Relaxed surfaces of Hf2Mn3Si (P63/mmc)

Miller indices refer to the conventional cell with roughly a = 5.0 Å, c = 8.0 Å. A slab's termination, or an adsorbate's site, needn't be the most stable one. Unless it was free, the lattice is the bulk crystal's, which may come from another functional.

A (0001) slab (16 Hf, 24 Mn and 8 Si atoms, net moment 14.1 μB), relaxed in r2SCAN:
48
Lattice="5.1076 0 0 0 8.5914 0 0 0 31.4598" pbc="T T F"
Si 0 8.586 7.586
Hf 0 2.643 8.143
Hf 2.554 7.492 8.11
Mn 2.554 2.846 9.529
Mn 1.28 5.019 9.503
Mn 3.828 5.019 9.503
Mn 0 7.107 9.513
Mn 1.285 0.771 9.605
Mn 3.823 0.771 9.605
Hf 0 2.879 11.076
Hf 2.554 7.163 11.064
Si 2.554 4.277 11.636
Si 0 8.579 11.613
Hf 2.554 1.415 12.138
Hf 0 5.716 12.144
Mn 0 1.446 13.672
Mn 1.257 3.534 13.678
Mn 3.851 3.534 13.678
Mn 2.554 5.748 13.668
Mn 1.296 7.832 13.67
Mn 3.811 7.832 13.67
Hf 2.554 1.421 15.211
Hf 0 5.715 15.216
Si 2.554 4.298 15.732
Si 0 8.589 15.728
Hf 0 2.875 16.249
Hf 2.554 7.172 16.244
Mn 1.297 0.762 17.782
Mn 3.81 0.762 17.782
Mn 2.554 2.849 17.788
Mn 1.257 5.055 17.79
Mn 3.85 5.055 17.79
Mn 0 7.139 17.792
Hf 0 2.881 19.321
Hf 2.554 7.171 19.316
Si 0 0.019 19.824
Si 2.554 4.308 19.847
Hf 2.554 1.417 20.383
Hf 0 5.724 20.395
Mn 0 1.45 21.93
Mn 1.269 3.525 21.855
Mn 3.838 3.525 21.855
Mn 2.554 5.78 21.947
Mn 1.274 7.868 21.957
Mn 3.834 7.868 21.957
Hf 2.554 1.652 23.317
Hf 0 5.395 23.349
Si 2.554 4.301 23.874

A (0001) slab (8 Hf, 12 Mn and 4 Si atoms, net moment 7.7 μB), relaxed in r2SCAN with the first 10 atoms held:
24
Lattice="4.9975 0 0 2.3874 4.3903 0 0 0 30.9438" pbc="T T F"
Hf 2.473 1.47 12.131
Mn 4.987 1.501 13.672
Mn 6.139 3.65 13.672
Mn 3.701 3.665 13.672
Hf 2.473 1.47 15.214
Si 0 0 15.73
Hf 4.912 2.92 16.246
Mn 1.246 0.741 17.787
Mn 3.684 0.726 17.787
Mn 2.397 2.889 17.787
Si 7.354 4.372 7.57
Hf 4.909 2.918 7.997
Mn 1.256 0.747 9.509
Mn 3.674 0.705 9.563
Mn 2.374 2.89 9.563
Hf 4.904 2.915 11.049
Si 0.003 0.002 11.619
Hf 4.915 2.922 19.317
Si 7.383 4.389 19.836
Hf 2.468 1.467 20.338
Mn 4.981 1.487 21.944
Mn 3.686 3.665 21.944
Mn 6.172 3.669 21.966
Hf 2.501 1.487 23.242

A (11-20) slab (20 Hf, 30 Mn and 10 Si atoms, net moment 20.6 μB), relaxed in r2SCAN:
60
Lattice="8.2299 0 0 0 8.7835 0 0 0 27.4594" pbc="T T F"
Mn 6.172 0.531 7.424
Mn 2.057 8.309 7.402
Mn 6.172 3.067 8.705
Mn 2.057 5.888 8.677
Hf 0.518 1.627 8.777
Hf 3.597 1.627 8.777
Hf 4.596 7.359 8.804
Hf 7.749 7.359 8.804
Si 4.138 4.464 8.902
Si 8.207 4.464 8.902
Mn 2.057 8.194 9.845
Mn 6.172 0.877 9.862
Mn 2.057 3.711 9.959
Mn 6.172 5.25 10.04
Si 4.123 0.135 11.195
Si 8.222 0.135 11.195
Mn 2.057 1.586 11.215
Hf 0.513 6.007 11.241
Hf 3.602 6.007 11.241
Mn 6.172 7.444 11.224
Hf 4.615 3.034 11.273
Hf 7.73 3.034 11.273
Mn 2.057 3.817 12.419
Mn 6.172 0.886 12.518
Mn 6.172 5.307 12.459
Mn 2.057 8.199 12.494
Hf 0.524 1.655 13.726
Hf 3.591 1.655 13.726
Mn 6.172 3.09 13.75
Si 0 4.582 13.73
Si 4.115 4.582 13.73
Mn 2.057 6.073 13.709
Hf 4.639 7.509 13.733
Hf 7.706 7.509 13.733
Mn 2.057 8.277 14.942
Mn 6.172 0.964 14.965
Mn 2.057 3.857 15.001
Mn 6.172 5.346 15.041
Mn 2.057 1.719 16.235
Hf 4.628 3.157 16.219
Hf 7.717 3.157 16.219
Hf 0.5 6.13 16.186
Hf 3.615 6.13 16.186
Mn 6.172 7.578 16.244
Si 0.008 0.245 16.265
Si 4.107 0.245 16.265
Mn 2.057 3.914 17.419
Mn 6.172 5.453 17.501
Mn 6.172 0.97 17.614
Mn 2.057 8.286 17.598
Si 0.023 4.699 18.557
Si 4.092 4.699 18.557
Hf 0.481 1.805 18.655
Hf 3.634 1.805 18.655
Hf 4.633 7.536 18.683
Hf 7.712 7.536 18.683
Mn 6.172 3.276 18.782
Mn 2.057 6.096 18.754
Mn 2.057 8.633 20.036
Mn 6.172 0.854 20.058

A (10-10) slab (12 Hf, 18 Mn and 6 Si atoms, net moment 9.2 μB), relaxed in r2SCAN:
36
Lattice="5.1076 0 0 0 8.2299 0 0 0 26.49" pbc="T T F"
Mn 2.554 6.172 7.322
Hf 0 4.676 7.573
Hf 0 7.669 7.573
Mn 1.227 2.057 8.208
Mn 3.88 2.057 8.208
Si 2.554 4.148 8.995
Si 2.554 8.197 8.995
Mn 1.246 6.172 9.663
Mn 3.861 6.172 9.663
Hf 0 0.497 10.352
Mn 2.554 2.057 10.434
Hf 0 3.618 10.352
Hf 2.554 4.643 11.826
Mn 0 6.172 11.777
Hf 2.554 7.702 11.826
Mn 1.291 2.057 12.487
Mn 3.816 2.057 12.487
Si 0 0 13.245
Si 0 4.115 13.245
Mn 1.291 6.172 14.003
Mn 3.816 6.172 14.003
Hf 2.554 0.528 14.664
Mn 0 2.057 14.713
Hf 2.554 3.587 14.664
Hf 0 4.612 16.138
Mn 2.554 6.172 16.056
Hf 0 7.733 16.138
Mn 1.246 2.057 16.827
Mn 3.861 2.057 16.827
Si 2.554 0.033 17.495
Si 2.554 4.082 17.495
Mn 1.227 6.172 18.281
Mn 3.88 6.172 18.281
Hf 0 0.561 18.917
Hf 0 3.554 18.917
Mn 2.554 2.057 19.168

A (11-22) slab (20 Hf, 30 Mn and 10 Si atoms, net moment 19.9 μB), relaxed in r2SCAN:
60
Lattice="8.7835 0 0 0.1267 9.6276 0 0 0 25.6286" pbc="T T F"
Mn 1.48 5.342 7.463
Hf 7.157 1.86 8.359
Hf 5.85 6.64 8.398
Mn 0.754 9.544 8.401
Mn 5.022 9.482 8.409
Mn 3.689 4.682 8.46
Mn 8.023 4.594 8.583
Si 8.742 7.029 8.625
Si 4.345 2.231 8.695
Hf 1.437 2.658 8.805
Hf 2.924 7.468 8.882
Mn 7.23 8.873 9.538
Mn 5.817 3.983 9.662
Hf 2.791 0.497 10.426
Hf 1.422 5.276 10.416
Mn 5.06 8.162 10.582
Si 8.638 0.938 10.684
Mn 3.544 3.324 10.731
Mn 7.939 3.334 10.659
Si 4.343 5.752 10.684
Mn 0.713 8.147 10.679
Hf 5.75 1.343 10.985
Hf 7.229 6.197 10.963
Mn 2.85 7.5 11.718
Mn 1.354 2.671 11.75
Hf 7.238 8.812 12.545
Hf 5.74 3.986 12.558
Mn 3.481 2.042 12.807
Si 8.657 4.443 12.814
Mn 5.049 6.843 12.822
Mn 0.631 6.891 12.768
Si 4.328 9.256 12.814
Mn 7.899 1.995 12.861
Hf 1.292 0.073 13.083
Hf 2.79 4.899 13.071
Mn 5.68 1.385 13.91
Mn 7.176 6.215 13.878
Hf 2.78 7.542 14.643
Hf 1.301 2.688 14.666
Mn 7.817 0.738 14.949
Si 4.187 3.133 14.944
Mn 4.986 5.561 14.898
Si 8.676 7.947 14.945
Mn 3.47 0.724 15.046
Mn 0.591 5.551 14.97
Hf 7.108 3.609 15.213
Hf 5.739 8.388 15.202
Mn 2.713 4.902 15.967
Mn 1.3 0.013 16.091
Hf 5.606 1.418 16.747
Hf 7.093 6.228 16.824
Si 4.185 6.654 16.933
Si 8.571 1.856 17.004
Mn 0.507 4.291 17.045
Hf 2.68 2.245 17.231
Mn 4.841 4.203 17.169
Mn 3.635 9.031 17.22
Mn 7.903 8.969 17.228
Hf 1.373 7.025 17.27
Mn 7.05 3.543 18.165

A (10-12) slab (16 Hf, 24 Mn and 8 Si atoms, net moment 13.7 μB), relaxed in r2SCAN:
48
Lattice="5.1076 0 0 0 11.8972 0 0 0 26.6224" pbc="T T F"
Hf 0 3.279 7.708
Mn 1.271 0.73 7.852
Mn 3.837 0.73 7.852
Mn 0 6.209 8.214
Hf 2.554 9.931 8.366
Si 2.554 2.615 8.917
Si 0 8.576 8.928
Mn 0 11.025 9.267
Hf 2.554 7.16 9.484
Mn 1.259 4.594 9.752
Mn 3.848 4.594 9.752
Hf 0 1.932 10.284
Hf 2.554 0.133 10.496
Mn 1.309 9.436 10.854
Mn 3.799 9.436 10.854
Hf 0 6.821 11.212
Mn 2.554 2.967 11.366
Si 2.554 5.424 11.821
Si 0 11.377 11.82
Mn 2.554 7.919 12.287
Hf 0 4.07 12.43
Mn 1.294 1.448 12.811
Mn 3.813 1.448 12.811
Hf 2.554 10.724 13.193
Hf 0 8.946 13.429
Mn 1.259 6.325 13.811
Mn 3.848 6.325 13.811
Hf 2.554 3.703 14.192
Mn 0 11.751 14.336
Si 0 2.349 14.802
Si 2.554 8.293 14.802
Mn 0 4.806 15.256
Hf 2.554 0.952 15.41
Mn 1.245 10.234 15.768
Mn 3.863 10.234 15.768
Hf 0 7.64 16.127
Hf 2.554 5.841 16.339
Mn 1.294 3.179 16.871
Mn 3.813 3.179 16.871
Hf 0 0.613 17.139
Mn 2.554 8.645 17.356
Si 0 5.158 17.706
Si 2.554 11.094 17.695
Hf 0 9.739 18.256
Mn 2.554 1.564 18.408
Mn 1.283 7.043 18.77
Mn 3.825 7.043 18.77
Hf 2.554 4.494 18.915

A (10-11) slab (12 Hf, 18 Mn and 6 Si atoms, net moment 12.2 μB), relaxed in r2SCAN with the first 12 atoms held:
36
Lattice="5.1076 0 0 2.5538 9.2835 0 0 0 25.8136" pbc="T T F"
Hf 2.554 7.097 11.308
Mn 2.554 4.155 11.383
Si 2.554 1.66 11.716
Mn 5.108 8.449 12.049
Hf 5.108 5.507 12.124
Hf 5.108 0.546 12.735
Mn 1.259 3.133 13.34
Mn 3.849 3.133 13.34
Si 2.554 5.308 13.62
Mn 3.849 7.483 13.9
Mn 6.366 7.483 13.9
Hf 2.554 0.786 14.505
Mn 5.108 6.188 7.519
Hf 5.108 9.047 7.604
Mn 5.108 1.187 8.083
Si 5.108 3.634 8.117
Hf 2.554 7.536 8.407
Hf 2.554 2.617 8.896
Mn 3.826 5.145 9.564
Mn 6.39 5.145 9.564
Si 5.108 7.32 9.844
Mn 1.272 0.2 10.047
Mn 3.835 0.2 10.047
Hf 5.108 2.729 10.734
Hf 5.108 5.105 15.067
Mn 5.108 2.171 15.183
Si 2.554 8.93 15.477
Mn 2.554 6.467 15.876
Hf 2.554 3.521 15.968
Hf 5.108 7.875 16.534
Mn 1.29 1.108 17.162
Mn 3.817 1.108 17.162
Si 5.108 3.363 17.299
Mn 3.854 5.555 17.703
Mn 6.361 5.555 17.703
Hf 2.554 8.138 18.17

A (11-21) slab (20 Hf, 30 Mn and 10 Si atoms, net moment 20.4 μB), relaxed in r2SCAN with the first 21 atoms held:
60
Lattice="8.7835 0 0 -4.3284 8.6006 0 0 0 26.8928" pbc="T T F"
Hf 1.407 6.652 11.5
Si 4.328 7.15 11.639
Hf -1.534 7.647 11.778
Mn 7.156 0.526 12.21
Mn -0.835 4.823 12.222
Mn 3.57 4.805 12.281
Hf 2.795 1.996 12.673
Si -0.127 2.487 12.834
Hf 5.736 2.977 12.995
Mn 0.582 0.151 13.446
Mn 4.961 0.168 13.388
Mn 1.374 4.447 13.459
Hf 5.736 5.927 13.891
Si -0.127 6.424 14.029
Hf 2.795 6.921 14.168
Mn 3.493 4.097 14.612
Mn -1.627 8.401 14.6
Mn -0.886 4.079 14.671
Hf 7.123 1.271 15.063
Si 4.202 1.761 15.224
Hf 1.28 2.251 15.385
Mn 3.904 6.235 7.47
Hf 2.869 3.488 7.989
Si 0.041 3.949 8.211
Hf 5.941 4.4 8.261
Mn 0.554 1.593 8.506
Mn 5.11 1.684 8.512
Mn 1.446 5.92 8.658
Hf -2.894 7.402 9.174
Si 0.01 7.874 9.347
Hf 2.874 8.358 9.447
Mn 2.807 1.298 9.755
Mn 3.615 5.567 9.765
Mn -0.803 5.559 9.857
Hf 7.255 2.738 10.323
Si 4.323 3.246 10.463
Hf 1.437 3.691 10.639
Mn 0.59 0.872 10.934
Mn 5.038 0.886 11.048
Mn 5.811 5.187 11.048
Mn 5.667 3.716 15.845
Mn -3.808 8.017 15.759
Mn 0.599 8.043 15.851
Hf 1.305 5.204 16.265
Si 4.197 5.661 16.425
Hf -1.673 6.206 16.554
Mn 2.731 7.643 16.944
Mn -1.009 3.344 17.091
Mn 3.473 3.329 17.141
Hf 2.671 0.571 17.438
Si -0.245 1.019 17.459
Hf 5.707 1.515 17.723
Mn 0.536 7.359 18.226
Mn 1.205 2.98 18.279
Mn 4.828 7.265 18.312
Hf 5.636 4.476 18.607
Si -0.22 5.033 18.702
Hf 2.708 5.36 18.849
Mn -1.734 6.966 19.446
Mn 3.601 2.542 19.475

A (21-30) slab (28 Hf, 42 Mn and 14 Si atoms, net moment 27 μB), relaxed in r2SCAN:
84
Lattice="8.2299 0 0 0 13.4722 0 0 0 25.8318" pbc="T T F"
Mn 6.172 5.549 7.428
Mn 2.057 4.59 7.632
Hf 4.644 12.506 7.64
Hf 7.7 12.506 7.64
Mn 2.057 11.069 7.68
Mn 6.172 1.535 8.107
Si 4.153 9.731 8.184
Si 8.192 9.731 8.184
Mn 6.172 8.313 8.259
Mn 2.057 0.01 8.503
Hf 0.517 6.918 8.587
Hf 3.598 6.918 8.587
Mn 6.172 10.721 9.148
Hf 4.587 3.926 9.176
Hf 7.758 3.926 9.176
Mn 2.057 2.537 9.418
Mn 2.057 9.17 9.365
Si 4.126 1.02 9.719
Si 8.219 1.02 9.719
Mn 6.172 6.364 9.782
Mn 6.172 13.084 9.909
Mn 2.057 4.961 10.061
Hf 0.502 11.651 10.222
Hf 3.613 11.651 10.222
Mn 6.172 2.051 10.753
Hf 4.623 8.757 10.783
Hf 7.722 8.757 10.783
Mn 2.057 7.323 10.997
Mn 2.057 0.58 11.085
Si 4.122 5.889 11.251
Si 8.223 5.889 11.251
Mn 6.172 4.437 11.543
Mn 6.172 11.211 11.532
Hf 0.511 3.04 11.827
Hf 3.604 3.04 11.827
Mn 2.057 9.741 11.764
Hf 4.646 0.137 12.391
Hf 7.698 0.137 12.391
Mn 6.172 6.868 12.394
Mn 2.057 12.195 12.631
Mn 2.057 5.417 12.673
Si 0 10.733 12.916
Si 4.115 10.733 12.916
Mn 6.172 2.577 13.159
Mn 6.172 9.27 13.2
Mn 2.057 1.126 13.437
Hf 0.532 7.856 13.44
Hf 3.583 7.856 13.44
Hf 4.626 4.953 14.004
Hf 7.719 4.953 14.004
Mn 6.172 11.725 14.068
Mn 2.057 3.556 14.289
Mn 2.057 10.254 14.3
Si 0.007 2.104 14.58
Si 4.108 2.104 14.58
Mn 6.172 7.413 14.747
Mn 6.172 0.671 14.835
Hf 0.508 12.709 15.048
Hf 3.607 12.709 15.048
Mn 2.057 5.942 15.079
Hf 4.617 9.814 15.609
Hf 7.728 9.814 15.609
Mn 6.172 3.033 15.77
Mn 2.057 8.382 15.923
Mn 2.057 1.63 16.05
Si 0.011 6.974 16.113
Si 4.104 6.974 16.113
Mn 6.172 5.456 16.414
Mn 6.172 12.296 16.467
Hf 0.472 4.068 16.656
Hf 3.643 4.068 16.656
Mn 2.057 10.745 16.683
Hf 4.632 1.076 17.245
Hf 7.713 1.076 17.245
Mn 6.172 7.984 17.329
Si 0.038 11.735 17.648
Si 4.077 11.735 17.648
Mn 2.057 13.152 17.573
Mn 2.057 6.459 17.725
Mn 6.172 3.404 18.199
Hf 0.529 8.96 18.192
Hf 3.586 8.96 18.192
Mn 6.172 10.397 18.152
Mn 2.057 2.445 18.403

A (20-21) slab (20 Hf, 30 Mn and 10 Si atoms, net moment 21 μB), relaxed in r2SCAN with the first 20 atoms held:
60
Lattice="5.1076 0 0 2.5538 17.0111 0 0 0 24.9275" pbc="T T F"
Hf 5.108 6.737 10.729
Si 2.554 2.897 11.193
Hf 2.554 16.067 11.656
Mn 3.849 9.061 12.018
Mn 6.366 9.061 12.018
Hf 5.108 11.718 12.029
Mn 2.554 0.54 12.076
Si 2.554 6.878 12.232
Hf 5.108 2.039 12.435
Mn 1.259 4.696 12.446
Mn 3.849 4.696 12.446
Mn 2.554 13.217 12.388
Hf 5.108 14.7 12.807
Si 2.554 10.86 13.271
Hf 5.108 7.02 13.735
Mn 1.295 0.013 14.096
Mn 3.812 0.013 14.096
Hf 2.554 2.67 14.107
Mn 2.554 8.503 14.154
Si 2.554 14.842 14.31
Hf 2.554 0.106 7.592
Mn 5.108 1.611 7.749
Mn 3.809 10.194 7.854
Mn 6.406 10.194 7.854
Hf 2.554 12.846 7.95
Mn 5.108 14.385 8.097
Si 5.108 7.949 8.209
Mn 1.244 5.764 8.289
Mn 3.863 5.764 8.289
Hf 2.554 3.042 8.357
Hf 2.554 15.808 8.692
Si 5.108 12.003 9.172
Hf 2.554 8.11 9.51
Mn 1.277 1.106 9.92
Mn 3.831 1.106 9.92
Hf 5.108 3.703 9.966
Mn 5.108 9.595 10.029
Si 5.108 15.932 10.162
Mn 2.554 5.225 10.279
Mn 3.804 13.76 10.347
Mn 6.411 13.76 10.347
Hf 2.554 11.093 10.359
Mn 5.108 4.159 14.423
Hf 5.108 10.052 14.447
Mn 3.831 12.666 14.558
Mn 6.384 12.666 14.558
Hf 2.554 5.635 14.935
Si 5.108 1.764 15.288
Hf 5.108 14.987 15.76
Si 5.108 5.811 16.231
Mn 1.238 7.993 16.161
Mn 3.87 7.993 16.161
Hf 2.554 10.621 16.233
Mn 2.554 16.4 16.358
Hf 2.554 0.923 16.516
Mn 1.299 3.575 16.606
Mn 3.809 3.575 16.606
Mn 5.108 12.182 16.668
Hf 2.554 13.663 16.869
Si 5.108 9.82 17.205

A (10-13) slab (20 Hf, 30 Mn and 10 Si atoms, net moment 19.8 μB), relaxed in r2SCAN with the first 20 atoms held:
60
Lattice="5.1076 0 0 2.5538 15.2908 0 0 0 26.3582" pbc="T T F"
Hf 2.554 10.753 11.01
Mn 3.812 13.417 11.138
Mn 6.403 13.417 11.138
Hf 2.554 0.742 11.297
Mn 5.108 4.544 11.922
Si 2.554 8.05 12.124
Mn 5.108 11.556 12.326
Hf 5.108 0.068 12.952
Mn 1.295 2.683 13.11
Mn 3.812 2.683 13.11
Hf 2.554 5.347 13.238
Hf 5.108 7.132 13.322
Si 5.108 13.885 13.28
Mn 3.849 9.797 13.45
Mn 6.366 9.797 13.45
Hf 2.554 12.412 13.609
Mn 2.554 0.923 14.234
Si 5.108 4.43 14.436
Mn 2.554 7.936 14.638
Hf 5.108 11.738 15.264
Mn 2.554 3.588 7.592
Si 2.554 15.104 7.689
Hf 5.108 7.257 8.431
Mn 3.831 9.971 8.438
Mn 6.384 9.971 8.438
Si 2.554 5.828 8.717
Hf 2.554 12.612 8.72
Hf 5.108 14.461 8.711
Mn 1.281 1.711 8.81
Mn 3.826 1.711 8.81
Hf 5.108 4.351 9.041
Mn 2.554 8.166 9.532
Si 5.108 11.726 9.798
Mn 2.554 15.151 10.091
Hf 2.554 3.682 10.66
Mn 1.249 6.311 10.795
Mn 3.859 6.311 10.795
Hf 5.108 8.949 10.909
Si 5.108 2.208 10.999
Mn 3.817 14.343 15.44
Mn 6.398 14.343 15.44
Hf 5.108 1.727 15.493
Hf 2.554 3.527 15.637
Si 2.554 10.249 15.551
Mn 1.307 6.155 15.765
Mn 3.801 6.155 15.765
Hf 5.108 8.768 15.901
Si 2.554 0.774 16.722
Mn 2.554 12.569 16.662
Mn 5.108 4.298 17.021
Hf 2.554 8.101 17.53
Mn 3.857 10.716 17.707
Mn 6.359 10.716 17.707
Si 5.108 6.631 17.841
Hf 5.108 13.364 17.755
Hf 2.554 15.185 17.751
Mn 1.277 2.483 18.108
Mn 3.83 2.483 18.108
Hf 2.554 5.199 18.129
Mn 5.108 8.855 18.991

A (20-23) slab (28 Hf, 42 Mn and 14 Si atoms, net moment 21 μB), relaxed in r2SCAN with the first 33 atoms held:
84
Lattice="5.1076 0 0 2.5538 20.9046 0 0 0 28.017" pbc="T T F"
Mn 3.849 20.001 11.646
Mn 6.366 20.001 11.646
Hf 2.554 12.492 12.061
Si 5.108 1.184 12.317
Hf 5.108 5.791 12.27
Hf 2.554 17.481 12.364
Hf 5.108 10.78 12.573
Mn 1.295 3.271 12.989
Mn 3.812 3.271 12.989
Mn 5.108 13.687 13.036
Si 5.108 16.2 13.163
Mn 1.259 8.224 13.337
Mn 3.849 8.224 13.337
Mn 5.108 18.714 13.29
Hf 2.554 0.716 13.752
Si 2.554 10.312 14.008
Hf 2.554 14.919 13.962
Hf 2.554 5.704 14.055
Hf 2.554 19.908 14.265
Mn 5.108 1.91 14.727
Mn 3.849 12.399 14.68
Mn 6.366 12.399 14.68
Si 5.108 4.424 14.854
Mn 5.108 6.937 14.981
Mn 3.812 17.353 15.028
Mn 6.403 17.353 15.028
Hf 5.108 9.844 15.443
Hf 2.554 3.143 15.653
Hf 5.108 14.833 15.747
Si 5.108 19.44 15.7
Hf 2.554 8.132 15.956
Mn 1.259 0.623 16.371
Mn 3.849 0.623 16.371
Hf 5.108 4.438 7.718
Mn 5.108 7.413 7.864
Mn 1.273 1.876 8.215
Mn 3.834 1.876 8.215
Si 2.554 3.902 8.992
Hf 2.554 8.432 9.007
Hf 5.108 20.165 9.111
Hf 2.554 13.43 9.348
Mn 1.274 5.991 9.545
Mn 3.833 5.991 9.545
Mn 2.554 16.424 9.499
Mn 5.108 0.455 9.827
Si 2.554 18.879 9.843
Mn 3.822 10.897 9.918
Mn 6.394 10.897 9.918
Hf 5.108 3.395 10.421
Hf 5.108 17.57 10.603
Hf 5.108 8.319 10.698
Si 5.108 12.948 10.654
Hf 2.554 1.643 10.895
Mn 3.817 15.046 11.217
Mn 6.398 15.046 11.217
Mn 2.554 4.577 11.364
Si 2.554 7.061 11.497
Mn 2.554 9.567 11.576
Mn 2.554 11.021 16.443
Si 2.554 13.542 16.555
Mn 2.554 16.052 16.658
Mn 1.289 5.579 16.807
Mn 3.818 5.579 16.807
Hf 2.554 18.993 17.118
Hf 5.108 12.302 17.307
Hf 5.108 3.056 17.411
Si 5.108 7.69 17.351
Hf 5.108 17.239 17.59
Mn 1.278 9.68 18.054
Mn 3.83 9.68 18.054
Si 2.554 1.757 18.174
Mn 5.108 20.179 18.18
Mn 2.554 4.219 18.518
Mn 3.837 14.661 18.491
Mn 6.378 14.661 18.491
Hf 2.554 7.273 18.682
Hf 5.108 0.476 18.91
Si 2.554 16.761 19.032
Hf 2.554 11.999 19.125
Si 5.108 10.906 19.697
Mn 3.836 18.781 19.807
Mn 6.379 18.781 19.807
Mn 5.108 13.268 20.197
Hf 5.108 16.269 20.312

A (11-23) slab (24 Hf, 36 Mn and 12 Si atoms, net moment 24.5 μB), relaxed in r2SCAN with the first 25 atoms held:
72
Lattice="8.7835 0 0 -4.2017 11.1305 0 0 0 26.9639" pbc="T T F"
Si 0 9.128 11.635
Hf -2.921 9.501 11.991
Mn 7.898 0.328 12.131
Mn 3.493 0.37 12.085
Mn 2.828 5.944 12.076
Hf 5.736 2.332 12.22
Si -0.127 2.722 12.558
Hf 2.795 3.111 12.897
Mn 0.632 5.115 12.986
Mn 5.037 5.074 13.031
Mn 1.501 10.63 13.041
Hf -1.534 7.072 13.126
Si 4.328 7.446 13.482
Hf 1.407 7.82 13.838
Mn 7.156 4.262 13.923
Mn 3.62 9.818 13.932
Mn -0.759 9.777 13.978
Hf 1.28 0.65 14.067
Si 4.202 1.04 14.405
Hf 7.123 1.429 14.744
Mn 4.961 3.433 14.833
Mn 0.582 3.392 14.878
Mn -2.954 8.948 14.888
Hf 2.795 5.391 14.973
Si -0.127 5.764 15.329
Mn 1.495 4.605 7.541
Mn -0.811 3.762 8.349
Mn 3.677 3.747 8.365
Hf 1.288 1.734 8.476
Hf 5.826 5.745 8.648
Si -0.033 6.083 8.934
Mn 5.046 8.537 9.16
Mn 0.806 8.555 9.222
Hf 2.906 6.46 9.286
Mn 5.796 2.913 9.394
Hf -1.42 10.423 9.512
Si 4.521 10.852 9.882
Hf 5.777 0.073 10.13
Mn 3.542 1.993 10.224
Mn 7.933 2.057 10.184
Mn -1.548 7.687 10.19
Hf 1.409 4.007 10.393
Si 4.321 4.424 10.741
Hf -1.552 4.808 11.075
Mn 5.057 6.812 11.077
Mn 1.393 1.183 11.213
Mn 0.703 6.767 11.182
Hf 2.918 8.768 11.301
Mn 2.692 2.569 15.749
Hf 5.738 6.121 15.661
Mn -0.829 8.123 15.792
Mn 3.604 8.09 15.887
Hf 1.443 10.104 15.9
Si 4.335 10.483 16.232
Mn 0.548 1.73 16.591
Hf -1.534 10.879 16.568
Mn 4.925 1.712 16.784
Mn 1.416 7.239 16.771
Hf 7.097 3.673 16.892
Si 4.114 4.05 17.095
Hf 1.279 4.459 17.459
Mn 7.126 0.911 17.62
Mn -0.938 6.37 17.746
Hf -3.054 8.444 17.68
Mn 3.621 6.385 17.794
Si -0.084 8.834 18.037
Hf 2.845 9.168 18.327
Hf 2.658 2.016 18.532
Mn 0.454 0.024 18.603
Mn 4.877 0.031 18.599
Si -0.07 2.505 18.808
Mn -1.617 10.242 19.478
